Relaxed structures: F-43m NiMnSb(100) on P63mc InN(11-20)

2 cells of NiMnSb(100) on 1 of InN(11-20), with [010] along [0001]; the film is strained by +4.5% and −2.5% in the plane and −1.1% along its normal. The learned potential PET-MAD placed the film on the substrate, for up to three pairs of terminations. DFT then relaxed up to 6 Å on each side of the interface, with the rest of the substrate held and the rest of the film rigid, and the same atoms of each slab alone.

The interface (26 In, 8 Mn, 26 N, 8 Ni and 8 Sb atoms), relaxed in r2SCAN+rVV10:
76
Lattice="5.723 0 0 0 6.1322 0 0 0 46.08" pbc="T T F"
N 0.712 1.997 6.614
N 3.573 4.13 6.617
In 2.737 2.245 6.863
In 5.599 3.882 6.867
In 0.01 0.993 8.366
N 3.57 1.031 8.411
N 0.709 5.1 8.412
In 2.872 5.137 8.369
N 0.695 2.032 10.168
In 2.865 2.053 10.205
In 0.003 4.077 10.206
N 3.556 4.099 10.168
In 0.011 1.022 11.947
N 3.566 1.022 11.947
N 0.705 5.11 11.947
In 2.872 5.11 11.947
N 0.705 2.044 13.717
In 2.872 2.044 13.717
In 0.011 4.088 13.717
N 3.566 4.088 13.717
In 0.011 1.022 15.488
N 3.566 1.022 15.488
N 0.705 5.11 15.488
In 2.872 5.11 15.488
N 0.705 2.044 17.258
In 2.872 2.044 17.258
In 0.011 4.088 17.258
N 3.566 4.088 17.258
In 0.011 1.022 19.028
N 3.566 1.022 19.028
N 0.705 5.11 19.028
In 2.872 5.11 19.028
N 0.705 2.044 20.798
In 2.872 2.044 20.798
In 0.011 4.088 20.798
N 3.566 4.088 20.798
In 0.011 1.022 22.568
N 3.566 1.022 22.568
N 0.705 5.11 22.568
In 2.872 5.11 22.568
N 0.719 2.038 24.328
In 2.881 2.043 24.338
In 0.023 4.076 24.337
N 3.581 4.082 24.334
In 0.049 1 26.094
N 3.601 1.002 26.098
N 0.75 5.098 26.086
In 2.913 5.095 26.115
N 0.788 2.018 27.834
In 2.987 1.984 27.905
N 3.712 4.072 27.856
In 0.17 4.171 27.951
Ni 5.499 1.403 29.271
Ni 2.59 4.409 29.316
Mn 3.998 2.905 30.742
Mn 1.12 5.956 30.689
Sb 3.98 6.069 30.7
Sb 1.11 2.984 30.846
Ni 2.535 1.409 32.213
Ni 5.37 4.499 32.222
Sb 3.961 2.947 33.677
Mn 1.102 2.957 33.691
Sb 1.104 6.016 33.666
Mn 3.967 6.024 33.653
Ni 5.402 1.42 35.131
Ni 2.54 4.486 35.131
Sb 1.109 2.953 36.581
Mn 3.971 2.953 36.581
Mn 1.109 6.019 36.581
Sb 3.971 6.019 36.581
Ni 2.54 1.42 38.031
Ni 5.402 4.486 38.031
Mn 1.109 2.953 39.481
Sb 3.971 2.953 39.481
Sb 1.109 6.019 39.481
Mn 3.971 6.019 39.481

The strained slab of F-43m NiMnSb(100) alone (8 Mn, 8 Ni and 8 Sb atoms), relaxed in r2SCAN+rVV10:
24
Lattice="5.723 0 0 0 6.1322 0 0 0 24" pbc="T T F"
Ni 5.444 1.386 7.065
Ni 2.583 4.452 7.065
Sb 1.152 2.92 8.297
Sb 4.013 5.986 8.297
Mn 4.013 2.92 8.391
Mn 1.152 5.986 8.391
Ni 2.582 1.386 9.814
Ni 5.444 4.452 9.814
Mn 1.152 2.92 11.224
Mn 4.013 5.986 11.224
Sb 4.013 2.92 11.286
Sb 1.152 5.986 11.286
Ni 5.444 1.387 12.725
Ni 2.583 4.453 12.725
Sb 1.152 2.92 14.175
Mn 4.013 2.92 14.175
Mn 1.152 5.986 14.175
Sb 4.013 5.986 14.175
Ni 2.583 1.387 15.625
Ni 5.444 4.453 15.625
Mn 1.152 2.92 17.074
Sb 4.013 2.92 17.074
Sb 1.152 5.986 17.074
Mn 4.013 5.986 17.074

The interface (26 In, 8 Mn, 26 N, 8 Ni and 8 Sb atoms), relaxed in r2SCAN+rVV10:
76
Lattice="5.723 0 0 0 6.1322 0 0 0 48" pbc="T T F"
N 0.712 1.997 7.202
N 3.573 4.13 7.205
In 2.737 2.245 7.451
In 5.599 3.882 7.455
In 0.01 0.993 8.954
N 3.57 1.031 8.999
N 0.709 5.1 9
In 2.872 5.137 8.957
N 0.695 2.032 10.756
In 2.865 2.053 10.793
In 0.003 4.077 10.794
N 3.556 4.099 10.757
In 0.011 1.022 12.535
N 3.566 1.022 12.535
N 0.705 5.11 12.535
In 2.872 5.11 12.535
N 0.705 2.044 14.305
In 2.872 2.044 14.305
In 0.011 4.088 14.305
N 3.566 4.088 14.305
In 0.011 1.022 16.076
N 3.566 1.022 16.076
N 0.705 5.11 16.076
In 2.872 5.11 16.076
N 0.705 2.044 17.846
In 2.872 2.044 17.846
In 0.011 4.088 17.846
N 3.566 4.088 17.846
In 0.011 1.022 19.616
N 3.566 1.022 19.616
N 0.705 5.11 19.616
In 2.872 5.11 19.616
N 0.705 2.044 21.386
In 2.872 2.044 21.386
In 0.011 4.088 21.386
N 3.566 4.088 21.386
In 0.011 1.022 23.157
N 3.566 1.022 23.157
N 0.705 5.11 23.157
In 2.872 5.11 23.157
N 0.706 2.031 24.944
In 2.871 2.065 24.895
In 0.01 4.075 24.905
N 3.567 4.106 24.945
In 0.031 0.997 26.725
N 3.595 1.039 26.651
N 0.725 5.096 26.668
In 2.886 5.144 26.723
In 2.875 2.13 28.319
In 0.009 4.014 28.359
N 0.734 1.991 28.499
N 3.586 4.161 28.495
Mn 0.656 1.589 30.498
Mn 3.586 4.66 30.478
Sb 3.58 1.502 30.948
Sb 0.839 4.813 30.922
Ni 2.139 3.105 32.242
Ni 5.01 0.023 32.304
Sb 0.715 1.579 33.697
Mn 3.565 1.576 33.749
Mn 0.716 4.618 33.741
Sb 3.578 4.617 33.7
Ni 2.147 0.031 35.173
Ni 5.01 3.096 35.184
Mn 0.719 1.563 36.636
Sb 3.58 1.563 36.636
Sb 0.719 4.629 36.636
Mn 3.58 4.629 36.636
Ni 5.011 0.03 38.086
Ni 2.15 3.096 38.086
Sb 0.719 1.563 39.536
Mn 3.58 1.563 39.536
Mn 0.719 4.629 39.536
Sb 3.58 4.629 39.536
Ni 2.15 0.03 40.986
Ni 5.011 3.096 40.986

The strained slab of F-43m NiMnSb(100) alone (8 Mn, 8 Ni and 8 Sb atoms), relaxed in r2SCAN+rVV10:
24
Lattice="5.723 0 0 0 6.1322 0 0 0 24" pbc="T T F"
Mn 0.873 1.586 6.946
Sb 3.734 1.586 6.861
Sb 0.872 4.652 6.861
Mn 3.734 4.652 6.946
Ni 5.165 0.053 8.373
Ni 2.303 3.119 8.373
Sb 0.873 1.586 9.838
Mn 3.734 1.586 9.77
Mn 0.873 4.652 9.77
Sb 3.734 4.652 9.838
Ni 2.304 0.053 11.278
Ni 5.165 3.119 11.278
Mn 0.873 1.586 12.725
Sb 3.735 1.586 12.725
Sb 0.873 4.652 12.725
Mn 3.735 4.652 12.725
Ni 5.166 0.053 14.175
Ni 2.304 3.119 14.175
Sb 0.873 1.586 15.625
Mn 3.735 1.586 15.625
Mn 0.873 4.652 15.625
Sb 3.735 4.652 15.625
Ni 2.304 0.053 17.074
Ni 5.166 3.119 17.074
